Relaxed crystal structures

ZrNF (R-3m), relaxed in r2SCAN:
{"group": "R-3m", "cell": {"a": 3.555, "c": 22.328}, "sites": [["Zr", "6c", 0, 0, 0.1082], ["N", "6c", 0, 0, 0.2043], ["F", "6c", 0, 0, 0.3861]]}
